Relaxed structures: amorphous Sb50As6Se24Te20

A learned potential made each cell by melting and quenching, and DFT then relaxed it at 0 K.

A cell of the glass, with its volume free (6 As, 50 Sb, 24 Se and 20 Te atoms), relaxed in r2SCAN+rVV10:
100
Lattice="14.7926 0 0 0 14.7926 0 0 0 14.7926" pbc="T T T"
Sb 4.325 8.625 0.111
Sb 0.606 3.652 0.228
Sb 2.177 11.829 0.427
Sb 14.03 0.201 0.552
Sb 1.47 9.026 0.635
As 13.293 11.084 0.625
Sb 9.894 1.696 0.883
Sb 7.24 2.942 0.933
Te 10.884 7.961 0.884
Se 11.479 3.828 0.988
Se 3.47 2.621 1.32
Sb 3.299 14.777 1.363
Te 14.509 6.047 1.556
Sb 12.02 13.194 1.632
Te 7.251 9.579 1.667
Se 7.717 5.357 1.843
Te 7.922 13.722 1.857
Se 3.944 6.146 2.102
Sb 9.366 11.296 2.374
As 0.925 0.157 2.618
Sb 5.523 12.026 2.868
Te 3.555 9.846 3.427
Te 0.889 12.416 3.382
Sb 13.552 3.365 3.457
Sb 10.164 5.361 3.599
Sb 7.043 2 3.709
Sb 1.84 6.228 3.661
Se 4.319 14.322 3.734
Sb 5.454 7.746 3.795
Te 1.572 3.466 4.306
Sb 12.919 12.681 4.34
Se 9.379 2.96 4.387
Se 5.323 3.814 4.441
Te 12.328 9.862 4.42
Se 13.101 1.011 4.657
As 8.955 11.261 5.042
Se 12.33 4.824 5.178
Te 9.929 13.677 5.235
Sb 0.173 9.396 5.271
As 6.639 12.048 5.373
Te 8.841 7 5.546
Te 3.985 6.743 6.111
Sb 2.274 12.647 6.148
Te 6.285 9.616 6.305
Se 1.103 0.144 6.505
Sb 11.584 1.518 6.739
Te 14.433 7.016 6.737
Sb 3.484 9.47 6.866
Sb 5.244 3.504 7.044
Te 5.577 0.682 7.065
Se 0.327 11.152 7.205
Sb 2.288 3.827 7.393
Sb 8.789 4.862 7.419
Sb 11.911 13.467 7.412
Se 13.468 2.721 8.146
Sb 2.352 1.115 8.569
Se 11.022 5.799 8.568
Se 3.783 12.371 8.716
Sb 0.938 7.616 9.165
Se 9.696 10.786 9.167
Sb 7.135 6.323 9.341
Te 9.401 2.181 9.362
Sb 9.817 13.45 9.364
Te 3.099 5.725 9.589
Se 14.067 13.635 9.585
Sb 7.172 10.411 9.746
Sb 6.213 0.753 9.849
Sb 3.393 10.079 9.841
Sb 11.676 3.657 9.993
Sb 14.748 1.278 10.202
Se 13.76 10.045 10.204
Se 4.822 2.939 10.291
Se 14.131 5.907 10.379
Sb 9.586 7.18 10.69
Sb 7.069 4.074 11.136
Se 6.947 12.606 11.057
Sb 1.098 4.19 11.278
As 1.054 10.774 11.291
Sb 12.009 13.108 11.283
Sb 4.367 13.807 11.277
Sb 5.007 7.638 12.14
Sb 12.918 8.474 12.172
Se 12.136 0.739 12.262
Te 7.571 9.022 12.28
Te 2.109 0.748 12.633
Sb 9.805 5.01 12.651
Sb 0.978 8.45 12.669
Sb 9.546 0.92 12.845
Se 13.699 3.557 12.973
Se 5.948 5.43 13.168
Te 4.189 11.126 13.363
Te 6.125 0.213 13.462
Sb 3.932 2.802 13.52
As 2.343 5 13.501
Se 9.81 13.187 13.489
Sb 14.651 12.667 13.69
Sb 11.306 10.207 13.89
Sb 7.268 12.466 13.948
Sb 12.249 5.681 13.997
Sb 8.404 6.821 14.534

A cell of the glass, with its volume free (6 As, 50 Sb, 24 Se and 20 Te atoms), relaxed in r2SCAN+rVV10:
100
Lattice="14.624 0 0 0 14.624 0 0 0 14.624" pbc="T T T"
As 11.049 13.404 0.07
Te 12.427 9.001 0.207
Sb 7.768 4.425 0.255
Sb 0.818 5.414 0.372
Te 3.641 5.08 0.609
Sb 0.369 10.152 0.665
Te 1.659 13.836 0.738
Sb 8.418 0.803 0.807
Se 5.87 1.487 0.851
Sb 11.629 1.217 1.056
Sb 5.948 12.074 1.121
Sb 9.643 9.889 1.43
Sb 14.525 1.505 1.515
Sb 4.81 7.833 1.505
Se 1.146 7.89 1.983
As 10.784 12.267 2.242
Se 8.785 3.451 2.562
As 14.417 4.305 2.64
Te 6.877 9.853 2.636
Sb 12.001 5.409 2.717
Sb 6.115 3.045 2.99
Sb 13.031 8.125 3.044
Se 14.458 11.389 2.978
Sb 8.495 13.499 2.987
Sb 3.712 14.539 2.951
Te 2.926 2.657 3.183
Te 5.689 6.3 3.856
Se 3.734 11.188 3.983
Te 10.231 8.713 4.054
Te 12.502 14.203 4.125
Sb 1.426 9.876 4.417
Sb 10.021 0.94 4.541
Sb 1.223 5.624 4.564
Te 6.123 0.826 4.809
Sb 1.818 14.188 5.171
Sb 13.891 1.835 5.366
Sb 5.512 8.655 5.44
Se 13.914 7.13 5.482
Sb 10.399 11.33 5.534
Se 11.733 3.212 5.61
Sb 9.153 5.74 5.777
Te 7.565 11.459 5.903
Sb 3.156 2.002 6.077
Sb 4.156 12.724 6.063
Se 3.065 7.696 6.257
Se 8.181 3.47 6.615
Se 0.677 10.951 6.685
As 1.144 3.861 6.765
As 7.428 7.534 7.01
Te 10.07 14.196 7.11
Sb 13.008 5.16 7.544
Se 13.797 0.424 7.598
Sb 5.036 4.284 7.633
Sb 7.3 13.893 7.717
Se 10.56 6.246 7.924
Se 4.395 10.83 7.904
Sb 10.904 9.781 7.97
Sb 2.218 9.382 8.129
Sb 2.603 5.606 8.472
Sb 8.018 9.798 8.456
Sb 11.179 2.003 8.846
Te 3.059 0.381 8.861
Se 14.331 7.059 8.907
Sb 0.563 2.001 9.201
Sb 8.77 3.655 9.167
Sb 6.513 6.232 9.225
Te 11.333 12.134 9.565
Se 7.33 1.53 9.703
Se 12.864 3.838 9.911
Se 7.732 12.503 9.895
Sb 0.611 12.668 9.877
Sb 4.832 2.659 10.035
Se 4.544 7.803 9.955
Sb 13.885 10.121 10.438
Sb 5.095 12.481 10.626
Te 2.125 4.397 11.11
Se 11.623 7.659 11.14
Se 8.509 9.086 11.19
Sb 11.233 0.401 11.273
Sb 14.188 0.272 11.441
Sb 14.047 6.327 11.377
Sb 9.263 6.63 11.622
Se 2.241 12.294 11.915
Te 6.159 4.559 11.953
Sb 11.611 10.607 12.112
Te 1.045 8.627 12.163
Sb 4.037 6.308 12.419
Sb 5.879 10.101 12.358
Te 5.486 0.006 12.475
Sb 2.369 0.165 12.779
Se 8.967 3.021 12.951
Sb 8.205 13.835 12.966
Sb 11.559 2.685 13.16
Te 13.271 12.532 13.584
As 7.748 11.378 13.885
Se 0.451 2.821 13.979
Se 6.373 7.562 14.069
Te 3.851 10.653 14.431
Te 11.868 5.502 14.527
Sb 9.246 6.837 14.556

A cell of the glass, with its volume free (6 As, 50 Sb, 24 Se and 20 Te atoms), relaxed in r2SCAN+rVV10:
100
Lattice="14.7129 0 0 0 14.7129 0 0 0 14.7129" pbc="T T T"
Te 5.857 13.256 0.073
Te 12.035 4.185 0.382
Sb 3.113 8.9 0.678
Se 0.621 9.795 0.719
Sb 2.432 3.402 0.799
Sb 8.863 11.693 0.88
Te 10.774 9.556 0.967
As 3.919 1.229 1.277
Sb 9.267 3.831 1.347
As 6.045 2.36 1.48
Sb 12.637 6.698 1.588
Sb 13.232 12.496 1.723
Te 1.923 12.809 1.816
Sb 7.685 0.24 1.864
Sb 0.656 5.862 2.088
Se 13.919 0.287 2.239
Te 4.102 5.37 2.25
Sb 4.205 11.139 2.283
Se 10.762 13.065 2.293
Te 8.688 6.263 2.94
Se 9.336 2.184 3.309
Se 7.161 10.234 3.43
Sb 5.913 3.779 3.739
As 1.617 7.863 3.687
Sb 13.923 8.988 3.686
Sb 3.129 0.532 3.757
Te 0.514 3.697 3.918
Sb 12.415 3.67 3.977
Se 5.324 13.803 3.99
Sb 12.171 0.776 4.153
Sb 5.706 8.236 4.303
Te 14.428 11.687 4.572
Sb 3.445 9.976 4.929
Se 8.75 13.564 5.024
Se 4.112 2.529 5.182
Sb 10.466 9.869 5.356
Sb 6.861 0.634 5.579
Sb 9.459 6.238 5.635
Sb 11.857 12.389 5.685
Sb 7.931 11.224 5.798
Te 14.38 0.582 5.997
Sb 1.228 6.487 6.018
Te 13.289 7.484 6.052
Sb 4.887 11.969 6.53
Se 12.231 3.981 6.553
Te 7.32 7.943 6.645
Sb 2.403 13.375 7.026
Se 4.377 5.522 7.089
Te 8.399 3.94 7.16
Se 2.353 8.243 7.64
Se 10.692 0.642 7.681
Se 6.364 14.488 7.899
Sb 12.971 1.926 7.981
As 11.046 9.581 7.988
Sb 0.581 10.112 7.982
Sb 3.878 1.014 8.067
Se 1.678 2.762 8.119
As 12.371 11.638 8.21
Sb 6.453 5.569 8.743
Se 4.823 10.493 8.745
Sb 10.374 4.977 9.11
Se 8.567 12.488 9.109
Sb 3.135 4.629 9.227
Se 14.509 5.292 9.346
Sb 8.81 9.901 9.435
Sb 2.568 11.801 9.436
Sb 10.927 13.515 9.545
Sb 12.656 7.147 9.6
Se 5.388 3.332 9.765
Te 14.59 13.71 10.133
Se 8.983 6.829 10.164
Se 8.429 1.638 10.549
Te 14.255 9.371 10.563
Te 3.714 0.23 10.894
Sb 1.166 1.478 10.99
Se 4.932 7.04 11.098
Sb 2.4 8.202 11.156
Se 12.303 1.644 11.395
Sb 10.221 3.24 11.559
Sb 6.046 10.131 11.794
Te 10.435 10.16 11.828
Sb 14.364 4.678 11.886
Se 12.148 6.112 12.014
Sb 6.701 13.001 12.086
Sb 0.225 12.198 12.508
Sb 6.901 2.012 12.646
Te 3.625 3.554 12.907
Sb 3.349 10.408 12.879
Sb 9.457 12.774 12.932
Te 7.6 4.783 12.977
Sb 1.381 6.528 13.324
Sb 5.055 5.944 13.46
Sb 9.513 8.111 13.623
As 0.855 1.296 13.718
Se 12.738 13.138 13.652
Sb 2.316 13.781 13.786
Sb 12.878 1.065 13.942
Sb 13.802 8.148 13.964
Te 9.163 1.082 14.247
Te 7.021 9.256 14.358

A cell of the glass, with its volume free (6 As, 50 Sb, 24 Se and 20 Te atoms), relaxed in r2SCAN+rVV10:
100
Lattice="14.654 0 0 0 14.654 0 0 0 14.654" pbc="T T T"
Sb 10.993 3.055 0.309
Se 7.435 12.068 0.409
Sb 6.882 3.064 0.508
As 11.487 12.795 0.503
Se 6.768 8.186 0.743
Te 3.934 2.004 0.788
Sb 14.273 7.403 0.895
Se 1.464 13.774 1.036
Sb 4.085 13.866 0.996
Sb 14.15 11.174 1.132
Sb 10.208 10.564 1.307
Sb 9.056 1.287 1.636
Sb 4.914 6.359 1.699
Sb 8.703 6.751 1.659
Se 1.654 9.827 1.854
Sb 1.153 3.897 2.005
Te 13.042 1.452 2.179
Se 12.411 9.478 2.287
Se 14.195 5.702 2.993
Sb 11.734 13.75 3.03
As 6.953 5.302 3.137
Se 3.378 4.426 3.305
Se 10.519 4.278 3.404
Sb 0.974 0.103 3.505
Te 3.986 8.215 3.616
Te 7.826 13.271 3.659
As 14.085 12.568 3.837
Sb 6.097 10.912 3.876
Se 8.229 9.363 4.14
Te 4.954 1.315 4.356
Sb 11.094 6.586 4.582
Sb 12.461 3.097 4.685
Te 3.453 13.564 4.723
As 8.488 2.271 4.862
Te 0.316 8.759 4.884
Sb 9.973 11.292 4.899
Sb 6.655 7.045 5.207
Sb 2.649 6.129 5.285
Sb 7.061 0.221 5.929
Sb 10.669 1.139 5.932
Sb 1.951 10.861 5.852
Se 1.338 3.518 6.023
Se 11.261 9.286 6.235
Se 14.39 0.506 6.427
Se 4.968 5.223 6.393
Se 5.768 11.208 6.39
Sb 13.128 12.869 6.382
Sb 9.06 6.207 6.612
As 8.015 3.776 6.831
Te 12.372 5.427 6.869
Sb 4.004 9.219 7.178
Sb 3.554 2.426 7.253
Te 9.159 12.277 7.394
Sb 13.978 8.822 7.527
Sb 2.579 14.242 7.643
As 0.259 11.394 7.821
Sb 10.095 2.86 8.232
Sb 0.416 4.468 8.303
Sb 9.793 9.702 8.398
Te 1.729 7.554 8.496
Sb 13.443 1.954 8.736
Se 6.942 7.906 8.746
Te 4.97 13.723 9.034
Sb 4.91 6.248 9.199
Te 8.481 0.865 9.499
Sb 5.784 1.789 9.476
Se 2.717 3.532 9.509
Te 11.635 13.927 9.612
Se 11.922 10.131 9.883
Sb 4.571 10.297 9.874
Sb 0.986 0.736 10.131
Se 10.31 6.346 10.328
Sb 1.764 10.353 10.51
Sb 6.863 4.692 10.751
Te 8.128 11.699 10.766
Se 12.193 3.285 11.077
Se 14.156 6.17 11.102
Sb 8.038 7.303 11.095
Sb 13.98 13.198 11.097
Se 4.657 8.132 11.39
Sb 10.841 11.901 11.526
Sb 12.062 7.655 11.91
Sb 4.54 1.894 12.304
Sb 11.1 1.406 12.495
Sb 2.098 8.275 12.474
Te 0.994 1.945 12.709
Te 4.986 4.771 12.822
Te 4.475 13.39 12.803
Sb 1.924 12.049 12.892
Sb 13.749 4.379 13.002
Se 7.032 1.523 13.057
Te 14.015 9.877 13.219
Sb 7.408 10.196 13.157
Sb 13.515 0.1 13.512
Se 9.881 9.363 13.604
Te 8.891 4.941 14.017
Sb 9.146 13.873 14.216
Se 12.097 6.37 14.341
Te 1.689 5.582 14.421
Sb 3.308 10.043 14.465

A cell of the glass, with its volume free (6 As, 50 Sb, 24 Se and 20 Te atoms), relaxed in r2SCAN+rVV10:
100
Lattice="14.7802 0 0 0 14.7802 0 0 0 14.7802" pbc="T T T"
Se 0.494 7.589 0.009
Sb 4.16 14.161 0.188
Sb 13.936 10.808 0.405
Se 12.436 12.97 0.514
As 1.466 12.167 0.573
As 4.902 3.552 0.728
Sb 7.973 9.707 0.857
Sb 0.288 14.62 1.01
Te 4.489 7.357 1.191
Te 6.925 5.119 1.351
Sb 2.605 9.444 1.375
Sb 9.011 2.964 1.463
As 5.901 12.774 1.764
Te 11.159 0.963 1.949
Se 2.74 0.446 2.109
Se 1.137 4.614 2.448
Sb 14.259 6.613 2.376
Sb 7.588 0.615 2.464
Sb 9.907 11.125 2.472
Te 11.498 8.772 2.694
Te 4.769 10.707 2.944
Sb 4.024 2.98 3.235
Se 14.136 14.197 3.433
Sb 12.218 3.172 3.552
Sb 0.039 11.668 3.627
As 9.816 4.323 3.698
Te 1.11 8.539 3.78
Se 5.755 1.271 4.216
Sb 3.445 6.494 4.199
Se 7.929 8.016 4.202
Sb 7.958 11.254 4.617
Se 5.513 4.825 4.665
Sb 10.262 7.034 4.728
Sb 3.923 13.589 4.654
Sb 0.481 3.557 4.932
Se 9.069 13.64 5.03
Te 13.229 5.49 5.333
Sb 12.563 10.939 5.346
Sb 11.794 1.042 5.434
Se 4.361 8.419 5.666
Te 1.974 11.683 5.716
Sb 8.397 3.521 5.841
Se 2.784 0.895 5.989
Sb 6.592 7.134 6.399
Sb 0.493 14.398 6.633
Te 2.055 5.25 6.679
Sb 13.956 8.81 6.715
Se 5.316 12.804 6.845
Sb 7.375 14.574 6.894
Sb 9.288 10.408 7.012
Se 9.957 1.846 7.133
Se 9.204 5.595 7.153
Se 12.723 12.834 7.22
Te 13.77 2.037 7.311
Sb 4.334 3.579 7.267
Sb 11.594 8.016 8.121
Te 6.908 9.402 8.204
Sb 9.377 13.035 8.287
Sb 0.816 10.135 8.71
Sb 3.815 14.589 8.682
Te 5.588 5.491 8.999
Se 1.224 13.948 9.113
Te 13.528 6.238 9.182
Se 2.775 2.635 9.298
Sb 13.595 11.997 9.522
Te 6.546 1.202 9.809
Sb 8.297 4.438 9.921
Te 11.545 10.021 10.112
Se 1.906 6.459 10.187
Sb 14.271 2.954 10.416
Se 4.317 12.738 10.608
Se 8.419 12.382 10.736
Sb 11.465 3.747 10.781
Se 9.294 6.695 10.812
Sb 4.319 8.92 10.893
Sb 0.408 8.464 11.108
Sb 8.394 9.416 11.097
Sb 4.366 3.123 11.309
Te 11.627 0.11 11.5
Sb 6.405 13.845 11.648
Sb 3.796 6.237 11.945
Sb 12.427 6.217 11.926
Sb 14.377 0.746 12.307
Se 7.462 3.923 12.419
Se 13.99 11.115 12.542
Se 6.266 9.175 12.581
Sb 1.646 12.161 12.591
Sb 14.767 4.667 12.657
As 2.46 9.557 12.669
Sb 11.085 12.52 13.044
Te 2.643 1.792 13.063
Sb 10.886 2.579 13.324
Sb 8.312 6.145 13.49
Te 9.926 9.261 13.628
Sb 13.557 2.672 14.37
Sb 2.378 5.778 14.482
As 6.98 11.932 14.46
Te 10.845 5.31 14.61
Te 8.958 13.713 14.593
Sb 6.256 1.362 14.728

A cell of the glass, with its volume free (6 As, 50 Sb, 24 Se and 20 Te atoms), relaxed in r2SCAN+rVV10:
100
Lattice="14.6922 0 0 0 14.6922 0 0 0 14.6922" pbc="T T T"
Se 7.784 7.028 0.046
Se 11.649 6.648 0.188
Sb 12.714 3.013 0.304
Se 9.833 13.833 0.362
Se 0.487 3.827 0.816
Sb 9.62 8.847 1.042
Te 9.379 3.716 1.103
Te 3.662 6.604 1.132
Sb 3.167 11.992 1.139
Se 6.285 14.184 1.2
Sb 6.56 3.35 1.394
Sb 0.537 9.155 1.831
Sb 5.592 8.647 1.899
Se 8.12 10.821 2.027
Sb 12.521 9.987 2.057
Sb 8.474 0.36 2.283
Sb 1.133 1.924 2.525
Se 3.719 2.666 2.592
Te 12.445 1.692 2.787
Te 12.436 12.731 2.854
As 6.531 5.321 3.211
Sb 0.74 5.672 3.426
Sb 0.801 12.961 3.477
Te 12.622 6.268 3.636
Se 3.93 9.652 3.631
Sb 3.921 5.02 3.662
Te 9.357 7.836 3.911
Te 3.685 13.721 4.235
Sb 11.181 3.602 4.543
Te 8.022 13.08 4.45
Se 6.454 1.646 4.625
Sb 1.183 10.32 4.588
Te 0.763 3.303 4.95
Sb 7.877 3.86 5.042
Sb 7.29 9.358 4.989
Sb 10.589 11.767 4.967
Sb 13.132 9.731 5.286
Se 10.305 1.121 5.436
Se 14.56 14.394 5.448
Se 1.153 6.997 5.671
Sb 4.48 11.598 6.027
Se 6.02 7.297 6.07
Sb 13.285 6.996 6.348
Sb 7.861 0.439 6.487
Sb 3.285 0.626 6.598
Se 4.412 4.011 6.672
Te 9.887 5.957 6.869
Sb 11.773 13.599 6.947
Sb 12.395 2.617 7.011
Se 8.551 10.591 7.033
Sb 3.807 8.293 7.11
As 2.049 11.292 7.13
Sb 1.165 13.705 7.687
Sb 6.819 3.737 7.778
Sb 12.718 10.999 7.827
Te 5.34 13.775 7.812
Se 13.99 4.536 8.107
Sb 2.954 5.655 8.109
Sb 10.238 3.688 8.617
Sb 7.406 6.543 8.576
Sb 10.365 9.472 8.558
Se 9.955 13.701 8.824
Te 0.39 7.864 9.388
Se 2.228 2.334 9.544
Sb 12.162 5.638 9.645
As 4.909 5.612 9.935
Sb 4.07 9.224 9.909
Se 13.39 0.969 10.105
Sb 6.487 10.796 10.166
Sb 9.984 11.607 10.485
Te 3.138 13.127 10.477
Sb 1.366 10.307 10.572
Sb 4.555 2.971 10.76
Se 8.908 7.133 10.785
Te 12.907 11.162 10.827
Te 7.346 14.657 10.915
Sb 1.445 6 11.307
Sb 0.656 1.945 11.603
As 3.983 7.131 11.614
Sb 11.743 0.025 11.897
Se 13.049 4.924 11.934
Se 10.377 2.224 11.976
Sb 5.51 12.813 12.042
Se 7.293 3.84 12.076
Sb 7.186 8.624 12.166
Sb 1.221 13.889 12.474
Sb 12.573 7.808 12.707
As 1.998 9.414 13.086
Se 9.223 9.966 13.061
Sb 8.133 1.57 13.158
Te 3.288 3.53 13.218
Sb 9.598 5.479 13.544
Sb 0.516 7.319 13.714
Te 12.309 10.592 13.922
Sb 5.606 5.141 13.961
Te 13.418 0.361 14.207
Te 5.061 10.36 14.362
Te 3.138 14.489 14.428
As 0.935 11.029 14.648
Sb 7.689 12.303 14.573
